Relaxed structures from a DFT study of randomly placed interstitial N atoms in Ti (P63/mmc); 12.0 per 100 lattice sites

They can include metastable forms, forms that only their symmetry keeps from distorting, and reference structures, such as a clean host or a free molecule. Many lattices were held, and may come from another functional. Learned potentials proposed many of the starting structures, and made any amorphous part.

A periodic cell (23 N and 192 Ti atoms), relaxed in PBEsol with the lattice free:
215
Lattice="11.6926 -0.0027 9.3378 -5.843 -10.1067 9.3364 5.846 -10.1064 -9.3343" pbc="T T T"
N 4.379 -12.605 -6.981
Ti 5.832 -11.766 -5.821
Ti 4.378 -9.211 -5.819
Ti 7.335 -9.246 -5.846
N 8.789 -10.091 -4.678
Ti 2.901 -13.485 -3.508
Ti 5.893 -13.494 -3.536
Ti 4.393 -10.918 -3.527
Ti 7.315 -10.888 -3.506
Ti 10.224 -10.909 -3.475
Ti 2.895 -8.414 -3.533
Ti 5.821 -8.417 -3.518
Ti 8.793 -8.416 -3.487
Ti 4.407 -5.898 -3.513
N 2.903 -15.168 -2.328
N 5.851 -10.092 -2.335
Ti 7.318 -14.355 -1.191
Ti 1.457 -14.338 -1.161
Ti 4.342 -14.297 -1.17
Ti 2.928 -11.79 -1.171
Ti 5.812 -11.765 -1.168
Ti 8.794 -11.805 -1.183
Ti 11.68 -11.803 -1.216
Ti 13.164 -9.253 -1.199
Ti 4.414 -9.235 -1.16
Ti 10.247 -9.225 -1.195
Ti 2.967 -6.732 -1.191
Ti 8.774 -6.717 -1.157
Ti 1.436 -4.18 -1.155
Ti 2.916 -16.832 -1.131
Ti 1.5 -9.273 -1.137
Ti 7.293 -9.239 -1.148
Ti 5.859 -6.711 -1.149
Ti 4.404 -4.222 -1.148
N 4.373 -12.643 0.01
N 10.252 -12.62 -0.012
N 14.599 -10.081 -0.006
Ti 8.768 -13.43 1.145
Ti 0.035 -8.443 1.141
Ti 2.928 -8.388 1.143
Ti 5.877 -8.397 1.146
Ti 4.401 -5.882 1.123
Ti 5.871 -3.376 1.148
Ti 0.01 -18.519 1.211
Ti 2.924 -18.525 1.177
Ti 4.411 -16.051 1.194
Ti 1.46 -16.028 1.17
Ti 7.321 -16.049 1.161
Ti -0.026 -13.509 1.188
Ti 2.924 -13.485 1.197
Ti 5.854 -13.452 1.157
Ti 11.648 -13.494 1.188
Ti 1.469 -10.971 1.199
Ti 4.369 -10.959 1.172
Ti 7.316 -10.951 1.16
Ti 16.028 -10.95 1.168
Ti 10.245 -10.949 1.181
Ti 13.159 -10.912 1.192
Ti 8.789 -8.43 1.166
Ti 11.675 -8.416 1.192
Ti 14.598 -8.419 1.192
Ti 1.432 -5.908 1.16
Ti 7.311 -5.917 1.151
Ti 10.256 -5.918 1.172
Ti -0.036 -3.369 1.173
Ti 2.976 -3.375 1.188
Ti 1.483 -0.825 1.151
N 7.327 -12.646 2.34
N 1.468 -7.58 2.325
Ti 8.771 -6.731 3.448
Ti 4.38 -19.358 3.47
Ti 8.743 -16.864 3.538
Ti 0.01 -16.81 3.507
Ti 2.917 -16.825 3.476
Ti 5.848 -16.849 3.513
Ti -1.464 -14.329 3.494
Ti 1.44 -14.34 3.48
Ti 4.368 -14.342 3.484
Ti 7.321 -14.339 3.512
Ti 13.126 -14.333 3.55
Ti 5.854 -11.856 3.497
Ti 0.008 -11.836 3.466
Ti 2.956 -11.794 3.52
Ti 8.773 -11.832 3.53
Ti 11.716 -11.762 3.508
Ti 14.617 -11.78 3.536
Ti -1.509 -9.253 3.506
Ti 4.383 -9.269 3.459
Ti 13.156 -9.257 3.489
Ti 1.518 -9.25 3.502
Ti 7.311 -9.225 3.526
Ti 10.234 -9.25 3.499
Ti 0.009 -6.752 3.5
Ti 2.907 -6.721 3.509
Ti 5.799 -6.725 3.473
Ti 11.737 -6.735 3.477
Ti 14.632 -6.72 3.498
Ti -1.448 -4.168 3.521
Ti 1.507 -4.186 3.519
Ti 4.38 -4.214 3.53
Ti 7.345 -4.181 3.491
Ti 10.223 -4.228 3.462
Ti 2.928 -1.658 3.487
Ti 5.857 -1.682 3.493
Ti 10.249 -14.356 3.554
N 4.383 -12.676 4.686
N 2.943 -10.106 4.677
N -1.459 -7.562 4.662
N 8.773 -5.058 4.651
Ti 8.78 -18.535 5.848
Ti 1.475 -16.004 5.841
Ti 7.302 -16.025 5.845
Ti 10.216 -16.043 5.836
Ti 13.137 -15.99 5.829
Ti -2.92 -13.504 5.832
Ti 0.014 -13.523 5.818
Ti 8.742 -13.531 5.827
Ti 11.673 -13.449 5.818
Ti 4.362 -10.983 5.838
Ti 7.322 -10.956 5.797
Ti 10.217 -10.962 5.784
Ti -1.441 -10.931 5.829
Ti 13.143 -10.924 5.839
Ti -2.9 -8.453 5.821
Ti 5.847 -8.405 5.799
Ti 11.696 -8.416 5.772
Ti 1.49 -5.886 5.844
Ti 4.358 -5.874 5.811
Ti 7.316 -5.91 5.799
Ti 10.224 -5.906 5.807
Ti 13.204 -5.902 5.798
Ti 5.82 -3.368 5.85
Ti 8.775 -3.384 5.837
Ti 11.72 -3.367 5.828
Ti 7.299 -0.839 5.82
Ti 5.869 -18.513 5.852
Ti 4.397 -16.036 5.888
Ti 2.94 -13.51 5.893
Ti 5.831 -13.497 5.873
Ti 1.47 -10.913 5.863
Ti -0.03 -8.43 5.861
Ti 2.964 -8.425 5.858
Ti 8.767 -8.434 5.9
Ti -1.5 -5.916 5.861
Ti 2.928 -3.387 5.867
N -4.363 -12.63 7
N 0.004 -10.121 7.033
N 8.766 -10.138 7.002
N 7.275 -7.58 7.011
N 10.261 -7.589 6.997
Ti 8.759 -16.822 8.139
Ti 10.228 -14.323 8.147
Ti 8.773 -1.641 8.133
Ti 10.208 -19.349 8.164
Ti 11.665 -16.852 8.215
Ti 5.858 -16.847 8.177
Ti 4.405 -14.351 8.172
Ti 1.459 -14.335 8.19
Ti 7.294 -14.344 8.162
Ti -2.941 -11.795 8.212
Ti 0 -11.787 8.21
Ti 2.959 -11.813 8.194
Ti 5.834 -11.823 8.2
Ti 8.804 -11.802 8.176
Ti 11.696 -11.823 8.167
Ti -1.447 -9.267 8.206
Ti 1.449 -9.257 8.205
Ti 4.366 -9.287 8.201
Ti 7.326 -9.266 8.202
Ti 10.213 -9.259 8.186
Ti -4.409 -9.229 8.2
Ti 5.828 -6.766 8.208
Ti 8.76 -6.767 8.168
Ti 0.032 -6.718 8.213
Ti 2.923 -6.732 8.186
Ti 11.679 -6.716 8.16
Ti 4.392 -4.21 8.162
Ti 7.317 -4.182 8.157
Ti 10.251 -4.186 8.161
Ti 11.719 -1.659 8.169
N 10.238 -12.661 9.342
N 11.69 -5.047 9.34
Ti 7.317 -16.009 10.506
Ti 10.235 -16.037 10.54
Ti 2.929 -13.472 10.493
Ti 5.867 -13.497 10.504
Ti 8.789 -13.512 10.523
Ti -1.463 -10.952 10.495
Ti 1.486 -10.97 10.463
Ti 4.402 -10.952 10.487
Ti 7.271 -10.982 10.532
Ti 10.232 -10.994 10.528
Ti 0.021 -8.416 10.506
Ti 2.926 -8.426 10.509
Ti 5.816 -8.443 10.485
Ti 8.751 -8.43 10.506
Ti 4.381 -5.915 10.513
Ti 7.264 -5.884 10.467
Ti 10.23 -5.876 10.522
Ti 8.775 -3.342 10.501
N 1.466 -12.62 11.657
N 5.847 -5.067 11.685
Ti 7.303 -14.323 12.834
Ti 2.9 -11.761 12.844
Ti 5.797 -11.8 12.817
Ti 8.745 -11.799 12.805
Ti 4.38 -9.253 12.839
Ti 7.29 -9.29 12.795
Ti 8.778 -6.74 12.815
Ti 1.463 -9.24 12.857
Ti 5.835 -6.741 12.871
N 8.751 -10.127 13.987
Ti 4.387 -10.926 15.149
Ti 7.34 -10.979 15.166
Ti 5.819 -8.422 15.205

A periodic cell (23 N and 192 Ti atoms), relaxed in PBEsol with the lattice free:
215
Lattice="-8.7508 10.1023 -4.6719 -2.9154 5.0478 14.0055 11.6894 10.1197 -0.003" pbc="T T T"
Ti -7.301 9.217 -3.548
Ti -5.808 11.836 -3.523
Ti -2.91 11.832 -3.527
Ti -4.358 14.323 -3.493
Ti -1.418 14.311 -3.489
Ti 0.021 16.816 -3.526
Ti 2.935 16.817 -3.538
Ti 1.483 19.388 -3.495
N -4.357 12.626 -2.327
N 2.969 20.19 -2.348
Ti -4.355 5.879 -1.183
Ti 1.453 5.916 -1.172
Ti -2.937 8.397 -1.194
Ti -0.021 8.438 -1.2
Ti 2.931 8.436 -1.207
Ti -7.278 10.907 -1.153
Ti -1.444 10.934 -1.199
Ti 1.465 10.912 -1.171
Ti 4.391 10.925 -1.171
Ti -4.344 10.953 -1.155
Ti 7.289 10.966 -1.166
Ti -2.9 13.462 -1.158
Ti 0.034 13.506 -1.216
Ti 2.938 13.507 -1.215
Ti 5.872 13.522 -1.165
Ti 8.748 13.493 -1.158
Ti -1.444 16 -1.18
Ti 1.467 16.014 -1.171
Ti 4.405 16.012 -1.19
Ti -1.442 5.903 -1.149
Ti -5.785 8.421 -1.148
Ti -5.8 13.465 -1.145
Ti -0.018 18.545 -1.138
Ti 2.945 18.54 -1.124
N 1.469 2.526 -0.02
N -0.015 10.11 -0.003
N 2.935 10.101 0.001
Ti 0.045 1.649 1.141
Ti -7.289 9.237 1.099
Ti -4.338 9.282 1.14
Ti 7.334 9.259 1.105
Ti -5.845 11.764 1.126
Ti 5.863 11.82 1.136
Ti 8.758 11.78 1.109
Ti -4.353 14.346 1.117
Ti 1.474 14.325 1.126
Ti 4.369 14.314 1.103
Ti 7.311 14.35 1.146
Ti -0.011 16.849 1.137
Ti -2.873 16.878 1.149
Ti 5.869 16.887 1.101
Ti -1.487 4.228 1.17
Ti 1.473 4.205 1.169
Ti 0.019 6.71 1.174
Ti 2.948 6.711 1.194
Ti 5.857 6.724 1.16
Ti -2.909 6.758 1.152
Ti 4.379 9.25 1.186
Ti -1.448 9.263 1.198
Ti 1.455 9.289 1.156
Ti -8.753 11.805 1.169
Ti -2.935 11.793 1.18
Ti -0.035 11.784 1.198
Ti 2.929 11.778 1.182
Ti -7.252 14.289 1.18
Ti -1.437 14.322 1.169
Ti 2.978 16.833 1.17
Ti -1.456 19.37 1.166
Ti 1.436 19.351 1.17
N 8.755 10.103 2.314
N -7.286 12.603 2.345
N -5.81 15.165 2.315
N 2.922 15.152 2.312
N 4.418 17.734 2.318
Ti 4.416 16.029 3.441
Ti -0.038 3.394 3.462
Ti -4.36 5.883 3.467
Ti -1.465 5.918 3.472
Ti 1.477 5.902 3.487
Ti 4.417 5.936 3.524
Ti -2.942 8.436 3.507
Ti -0.011 8.413 3.47
Ti 2.923 8.434 3.458
Ti 5.863 8.405 3.485
Ti -5.836 8.465 3.513
Ti -4.336 10.948 3.549
Ti 1.457 10.933 3.454
Ti 7.305 10.926 3.484
Ti 10.235 10.946 3.46
Ti -1.477 10.96 3.484
Ti 4.358 10.972 3.495
Ti -5.842 13.484 3.481
Ti -2.865 13.48 3.502
Ti -0.003 13.469 3.499
Ti 2.94 13.497 3.49
Ti 5.827 13.498 3.506
Ti 8.788 13.476 3.464
Ti -4.336 15.962 3.49
Ti -1.455 15.977 3.456
Ti 1.501 16.026 3.516
Ti -2.891 18.549 3.485
Ti 0.023 18.514 3.478
Ti 2.947 18.525 3.538
Ti 1.458 21.063 3.496
Ti -7.28 10.976 3.589
Ti -8.735 13.444 3.562
N -1.459 2.502 4.654
N 2.919 10.101 4.653
N 4.402 12.635 4.681
N -2.896 15.161 4.68
N 5.854 15.197 4.655
N 1.457 17.706 4.685
Ti -1.504 4.186 5.816
Ti 2.93 6.733 5.822
Ti -0.008 6.76 5.779
Ti -4.387 9.28 5.829
Ti -1.454 9.264 5.798
Ti 1.475 9.283 5.842
Ti -5.809 11.772 5.844
Ti 2.953 11.77 5.833
Ti 8.774 11.787 5.841
Ti 4.419 14.327 5.834
Ti 5.838 16.872 5.843
Ti -2.881 6.731 5.85
Ti 4.369 9.251 5.854
Ti -8.794 11.756 5.856
Ti -2.913 11.764 5.88
Ti -0.031 11.814 5.853
Ti 5.85 11.797 5.907
Ti -10.211 14.291 5.854
Ti -7.294 14.253 5.852
Ti -4.354 14.311 5.858
Ti -1.47 14.325 5.879
Ti 1.416 14.314 5.893
Ti 7.301 14.39 5.854
Ti -2.879 16.824 5.874
Ti -5.843 16.857 5.888
Ti 0.023 16.867 5.887
Ti 2.889 16.864 5.893
Ti -4.331 19.363 5.894
Ti -1.449 19.387 5.873
Ti 1.456 19.368 5.881
Ti 4.415 19.386 5.872
Ti 0.011 21.889 5.856
N -2.918 5.042 7.032
N -1.444 7.606 6.996
Ti 1.43 10.978 8.105
Ti 4.391 10.951 8.141
Ti -7.292 15.929 8.133
Ti -4.346 16.01 8.147
Ti -1.486 5.918 8.164
Ti 1.527 5.917 8.205
Ti -5.837 8.447 8.186
Ti -2.894 8.435 8.218
Ti 0.017 8.395 8.173
Ti 2.915 8.445 8.154
Ti -4.396 10.945 8.187
Ti 7.337 10.919 8.17
Ti -7.304 10.962 8.174
Ti -1.436 10.979 8.193
Ti -8.749 13.439 8.173
Ti -5.821 13.457 8.159
Ti -2.92 13.465 8.156
Ti -0.018 13.47 8.177
Ti 2.933 13.464 8.161
Ti 5.848 13.457 8.18
Ti 8.766 13.491 8.224
Ti -1.42 15.992 8.153
Ti 1.459 16.019 8.185
Ti 4.404 16.046 8.163
Ti 7.317 16.002 8.216
Ti -5.789 18.54 8.151
Ti -2.896 18.518 8.156
Ti 0.019 18.55 8.158
Ti 2.953 18.569 8.172
Ti -1.435 21.052 8.16
Ti 1.477 21.067 8.182
Ti 0.018 23.562 8.173
N 4.393 12.613 9.331
N -4.345 17.683 9.328
N 1.475 7.598 9.358
Ti -2.937 6.716 10.49
Ti 0.024 6.736 10.535
Ti -4.378 9.273 10.493
Ti -1.469 9.291 10.495
Ti 1.482 9.268 10.529
Ti -8.744 11.769 10.497
Ti -5.866 11.784 10.466
Ti -2.922 11.774 10.459
Ti 0.036 11.794 10.481
Ti 2.946 11.776 10.51
Ti 5.841 11.794 10.53
Ti -7.301 14.268 10.463
Ti -4.405 14.282 10.52
Ti -1.469 14.307 10.502
Ti 1.468 14.349 10.493
Ti 4.357 14.304 10.485
Ti 7.322 14.326 10.547
Ti -2.914 16.849 10.535
Ti -0.006 16.866 10.483
Ti 2.935 16.852 10.472
Ti 5.853 16.881 10.47
Ti -1.415 19.396 10.517
Ti 1.495 19.374 10.484
Ti 4.391 19.388 10.48
N -2.926 10.126 11.662
N 2.94 15.181 11.654
Ti -1.461 5.893 12.811
Ti 0.017 8.4 12.817
Ti -2.876 8.451 12.832
Ti 1.461 10.968 12.835
Ti 4.394 10.971 12.808
Ti 2.935 13.49 12.826
Ti 7.281 16.009 12.816
Ti 5.877 13.46 12.859

A periodic cell (23 N and 192 Ti atoms), relaxed in PBEsol with the lattice free:
215
Lattice="1.4639 -2.5225 13.9943 -13.1614 -7.5698 -0.0018 7.3126 -12.6186 -4.6649" pbc="T T T"
Ti 2.921 -13.482 -3.58
Ti 5.87 -13.493 -3.566
Ti -5.874 -18.519 -3.496
Ti -2.938 -18.513 -3.458
Ti -4.4 -16.001 -3.517
Ti -0.043 -13.509 -3.529
Ti 4.391 -10.945 -3.512
Ti -1.476 -16.022 -3.445
Ti 1.449 -15.991 -3.436
N -0.018 -15.147 -2.293
N 2.932 -15.14 -2.318
N -4.393 -12.632 -2.302
N 0.04 -10.115 -2.325
N 5.839 -10.1 -2.327
Ti 4.4 -14.333 -1.168
Ti -8.792 -11.771 -1.161
Ti 4.389 -9.257 -1.151
Ti -2.888 -6.714 -1.218
Ti 1.486 -4.208 -1.175
Ti -4.377 -19.36 -1.128
Ti -5.876 -16.822 -1.14
Ti -2.973 -16.827 -1.115
Ti -0.029 -16.827 -1.09
Ti -7.342 -14.285 -1.101
Ti -4.402 -14.298 -1.12
Ti -1.439 -14.308 -1.091
Ti 1.467 -14.34 -1.147
Ti -5.855 -11.786 -1.129
Ti -2.954 -11.793 -1.108
Ti 0.022 -11.763 -1.107
Ti 2.93 -11.782 -1.092
Ti 5.841 -11.743 -1.114
Ti 1.496 -9.294 -1.124
Ti -7.318 -9.239 -1.084
Ti -4.391 -9.223 -1.056
Ti -1.384 -9.232 -1.148
Ti 0.026 -6.71 -1.132
Ti 2.933 -6.71 -1.146
N -8.8 -5.063 0.006
N -5.849 -5.058 0.007
N -2.918 -5.045 0.002
Ti -5.835 -18.509 1.15
Ti -11.684 -8.405 1.143
Ti 0.039 -8.4 1.12
Ti 2.92 -8.379 1.148
Ti 0.033 -3.351 1.148
Ti -2.908 -18.502 1.17
Ti -7.3 -15.995 1.155
Ti -4.397 -15.989 1.181
Ti -1.473 -15.995 1.183
Ti 1.451 -15.989 1.185
Ti -5.847 -13.467 1.165
Ti -2.922 -13.496 1.169
Ti 0.01 -13.458 1.183
Ti 2.915 -13.459 1.179
Ti -8.772 -13.429 1.16
Ti 5.837 -13.442 1.165
Ti -7.319 -10.963 1.178
Ti -1.491 -10.955 1.166
Ti 1.464 -10.955 1.165
Ti -10.232 -10.945 1.155
Ti -4.384 -10.947 1.188
Ti 4.369 -10.934 1.168
Ti -8.773 -8.469 1.221
Ti -5.883 -8.455 1.211
Ti -2.933 -8.444 1.176
Ti -7.325 -5.882 1.168
Ti -4.38 -5.883 1.161
Ti -1.471 -5.897 1.167
Ti 1.469 -5.884 1.16
Ti -2.894 -3.368 1.214
N 1.447 -7.563 2.334
N -1.423 -2.518 2.343
N -2.924 -10.099 2.354
Ti -4.374 -19.345 3.447
Ti 7.272 -14.27 3.449
Ti -1.466 -19.347 3.459
Ti -5.841 -16.823 3.468
Ti -2.92 -16.791 3.467
Ti 0.008 -16.825 3.478
Ti 2.905 -16.832 3.462
Ti -7.324 -14.301 3.461
Ti -4.396 -14.284 3.501
Ti -1.43 -14.281 3.499
Ti 1.473 -14.291 3.488
Ti 4.389 -14.292 3.47
Ti -5.867 -11.779 3.524
Ti -2.921 -11.761 3.533
Ti 0.024 -11.774 3.535
Ti 2.922 -11.78 3.511
Ti 5.829 -11.754 3.462
Ti -8.768 -11.738 3.477
Ti -7.322 -9.27 3.545
Ti -1.479 -9.27 3.547
Ti -10.244 -9.245 3.517
Ti 1.465 -9.243 3.523
Ti 4.405 -9.24 3.489
Ti 2.928 -6.767 3.498
Ti -8.781 -6.743 3.506
Ti -5.856 -6.748 3.512
Ti -2.923 -6.72 3.526
Ti -0.005 -1.666 3.534
Ti -4.37 -9.268 3.552
Ti 0.017 -6.748 3.551
Ti -4.385 -4.21 3.578
Ti -1.421 -4.192 3.553
Ti 1.516 -4.173 3.553
N -2.935 -20.189 4.621
N -8.761 -15.124 4.661
N 5.852 -15.115 4.657
Ti -4.387 -21.022 5.83
Ti -5.871 -18.485 5.791
Ti -2.985 -18.524 5.787
Ti 0.026 -18.495 5.832
Ti -7.321 -15.97 5.82
Ti -4.369 -16 5.822
Ti -1.466 -15.976 5.766
Ti 1.471 -15.966 5.791
Ti 4.394 -15.96 5.806
Ti -8.771 -13.458 5.84
Ti -2.921 -13.472 5.78
Ti -5.861 -13.439 5.824
Ti 0.033 -13.43 5.801
Ti 2.917 -13.435 5.837
Ti 4.376 -10.953 5.84
Ti -10.195 -10.93 5.806
Ti -7.316 -10.933 5.837
Ti -4.407 -10.934 5.829
Ti -1.45 -10.936 5.815
Ti 1.478 -10.932 5.833
Ti -11.69 -8.412 5.812
Ti -8.767 -8.41 5.826
Ti -5.865 -8.406 5.828
Ti -2.913 -8.403 5.826
Ti 0.01 -8.439 5.81
Ti 2.962 -8.408 5.849
Ti -7.297 -5.909 5.835
Ti -4.398 -5.924 5.84
Ti -1.457 -5.894 5.827
Ti 1.445 -5.879 5.817
Ti -2.953 -3.37 5.825
Ti 0.021 -3.377 5.807
Ti 5.842 -13.464 5.855
N -4.421 -17.675 6.994
N -2.915 -15.138 6.963
N -0.002 -5.045 6.988
Ti -1.435 -19.334 8.13
Ti -2.966 -16.816 8.14
Ti 0.043 -16.799 8.108
Ti 2.925 -16.79 8.09
Ti -7.333 -14.311 8.116
Ti -1.44 -14.321 8.125
Ti 1.469 -14.304 8.133
Ti 4.376 -14.281 8.131
Ti -5.848 -11.771 8.129
Ti -2.944 -11.742 8.125
Ti 0.013 -11.732 8.124
Ti -7.308 -9.254 8.125
Ti -10.242 -9.238 8.11
Ti -4.386 -9.22 8.106
Ti -1.447 -9.233 8.145
Ti -5.849 -6.701 8.141
Ti -4.387 -19.337 8.189
Ti -5.857 -16.838 8.208
Ti -4.345 -14.267 8.166
Ti 7.299 -14.291 8.173
Ti -8.766 -11.783 8.165
Ti 2.923 -11.763 8.159
Ti 5.813 -11.779 8.184
Ti 4.402 -9.256 8.153
Ti 1.486 -9.246 8.168
Ti -2.956 -6.698 8.179
Ti 0.001 -6.7 8.185
Ti 2.921 -6.716 8.179
Ti -1.429 -4.173 8.153
Ti 1.462 -4.226 8.169
N -0.005 -15.145 9.305
N -4.393 -12.584 9.319
Ti 4.392 -10.909 10.439
Ti -5.861 -8.415 10.402
Ti -2.912 -8.423 10.402
Ti 0.053 -8.419 10.426
Ti 2.969 -8.398 10.448
Ti -5.869 -18.534 10.471
Ti -7.315 -15.974 10.499
Ti -4.385 -15.991 10.495
Ti -1.478 -15.951 10.491
Ti -8.765 -13.488 10.456
Ti -5.844 -13.475 10.49
Ti -2.981 -13.489 10.511
Ti 0.07 -13.485 10.476
Ti 2.955 -13.45 10.47
Ti -10.219 -10.965 10.457
Ti 1.469 -10.959 10.49
Ti -7.328 -10.912 10.508
Ti -4.39 -10.927 10.513
Ti -1.438 -10.894 10.487
Ti -8.835 -8.436 10.47
Ti -4.398 -5.878 10.491
Ti -1.466 -5.901 10.503
Ti 1.49 -5.89 10.48
Ti -0.008 -3.351 10.494
N 0.041 -10.079 11.648
N -8.799 -10.121 11.66
N -5.859 -10.091 11.656
N -2.91 -10.103 11.651
Ti -10.262 -9.281 12.831
Ti -7.347 -9.262 12.8
Ti -4.383 -9.253 12.77
Ti -2.922 -6.734 12.85
Ti -0.007 -6.705 12.815
Ti -1.476 -4.178 12.777
Ti 1.457 -4.213 12.849
Ti -8.806 -11.775 12.88
Ti -5.857 -6.746 12.851
